Relaxed structures: P63/mmc C(0001) on P63/mmc GaSe(0001)

7 cells of C(0001) on 3 of GaSe(0001), with [5-4-10] along [1-100]; the film is strained by +0.2% and +0.2% in the plane and +0.3% along its normal. The learned potential PET-MAD placed the film on the substrate, for up to three pairs of terminations. DFT then relaxed up to 6 Å on each side of the interface, with the rest of the substrate held and the rest of the film rigid, and the same atoms of each slab alone.

The interface (C56Ga18Se18), relaxed in r2SCAN+rVV10:
92
Lattice="0 6.5082 0 -5.6362 -3.2541 0 0 0 48" pbc="T T F"
Se -1.88 -1.081 6.659
Se -3.759 2.173 6.659
Se -0.001 2.173 6.659
Ga -3.76 -2.167 7.822
Ga -1.881 1.087 7.822
Ga -0.002 4.341 7.822
Ga -5.635 1.085 10.263
Ga -1.878 1.085 10.263
Ga -3.756 4.339 10.263
Se -1.879 -1.085 11.424
Se -3.757 2.169 11.424
Se 0 2.169 11.424
Se -3.757 -2.169 14.684
Se -1.879 1.085 14.684
Se 0 4.339 14.684
Ga -1.879 -1.085 15.843
Ga -3.757 2.169 15.843
Ga 0 2.169 15.843
Ga -1.879 -1.085 18.277
Ga -3.757 2.169 18.277
Ga 0 2.169 18.277
Se -3.757 -2.169 19.436
Se -1.879 1.085 19.436
Se 0 4.339 19.436
Se -1.879 -1.085 22.696
Se -3.757 2.169 22.696
Se 0 2.169 22.696
Ga -3.756 -2.169 23.855
Ga -1.879 1.085 23.856
Ga 0 4.34 23.857
Ga -3.751 -2.159 26.286
Ga -5.63 1.09 26.29
Ga -1.871 1.095 26.289
Se -1.873 -1.074 27.443
Se -3.751 2.18 27.443
Se -5.627 -1.079 27.452
C -3.779 -1.955 30.934
C -4.049 -0.562 30.937
C -5.389 -0.095 30.946
C -1.633 -0.096 30.945
C -2.974 0.37 30.944
C -0.558 0.835 30.945
C -3.243 1.763 30.95
C -4.583 2.228 30.949
C -0.828 2.228 30.947
C -2.168 2.694 30.948
C -4.854 3.622 30.939
C -2.438 4.088 30.942
C -0.023 4.553 30.946
C -1.363 5.019 30.949
C -3.801 -1.954 34.323
C -5.142 -1.487 34.324
C -2.728 -1.022 34.325
C -5.412 -0.094 34.323
C -2.996 0.372 34.324
C -4.337 0.837 34.324
C -0.581 0.836 34.323
C -1.921 1.302 34.324
C -4.607 2.231 34.323
C -2.191 2.696 34.323
C -3.532 3.161 34.324
C -1.116 3.627 34.324
C -1.387 5.021 34.324
C -0.312 5.951 34.325
C -3.733 -1.95 37.673
C -4.002 -0.555 37.673
C -5.344 -0.09 37.673
C -1.586 -0.09 37.673
C -2.928 0.375 37.673
C -0.512 0.839 37.673
C -5.612 1.304 37.673
C -3.196 1.769 37.673
C -4.538 2.234 37.673
C -0.781 2.234 37.673
C -2.123 2.699 37.673
C -4.807 3.629 37.673
C -2.391 4.093 37.673
C -1.318 5.023 37.673
C -3.721 -1.946 41.177
C -5.062 -1.481 41.177
C -2.647 -1.016 41.177
C -5.331 -0.086 41.177
C -2.915 0.378 41.177
C -4.257 0.843 41.177
C -0.5 0.843 41.177
C -1.842 1.308 41.177
C -4.526 2.238 41.177
C -2.11 2.703 41.177
C -3.452 3.168 41.177
C -1.037 3.633 41.177
C -1.305 5.027 41.177
C -0.231 5.957 41.177

The strained slab of P63/mmc C(0001) alone (C56), relaxed in r2SCAN+rVV10:
56
Lattice="0 6.5082 0 -5.6362 -3.2541 0 0 0 24" pbc="T T F"
C -3.813 -1.948 6.906
C -4.082 -0.554 6.907
C -5.423 -0.088 6.907
C -1.666 -0.089 6.907
C -3.007 0.377 6.907
C -0.592 0.842 6.907
C -3.277 1.77 6.908
C -4.618 2.236 6.907
C -0.861 2.235 6.907
C -2.202 2.701 6.907
C -4.887 3.63 6.907
C -2.472 4.095 6.908
C -0.056 4.56 6.907
C -1.397 5.026 6.907
C -3.832 -1.947 10.316
C -5.173 -1.48 10.315
C -2.757 -1.016 10.316
C -5.442 -0.087 10.315
C -3.027 0.378 10.314
C -4.368 0.844 10.316
C -0.611 0.843 10.316
C -1.952 1.309 10.316
C -4.637 2.238 10.316
C -2.222 2.702 10.315
C -3.562 3.168 10.315
C -1.147 3.633 10.315
C -1.416 5.027 10.316
C -0.342 5.958 10.315
C -3.78 -1.937 13.733
C -4.049 -0.542 13.734
C -5.391 -0.077 13.733
C -1.633 -0.077 13.734
C -2.975 0.388 13.733
C -0.559 0.852 13.733
C -3.243 1.782 13.734
C -4.585 2.247 13.733
C -0.828 2.247 13.734
C -2.17 2.712 13.733
C -4.854 3.642 13.734
C -2.438 4.107 13.734
C -0.023 4.571 13.734
C -1.365 5.036 13.733
C -3.767 -1.933 17.238
C -5.109 -1.468 17.238
C -2.694 -1.003 17.238
C -5.378 -0.073 17.238
C -2.962 0.391 17.238
C -4.304 0.856 17.238
C -0.547 0.856 17.238
C -1.889 1.321 17.238
C -4.572 2.251 17.238
C -2.157 2.716 17.238
C -3.499 3.181 17.238
C -1.083 3.646 17.238
C -1.352 5.04 17.238
C -0.278 5.97 17.238
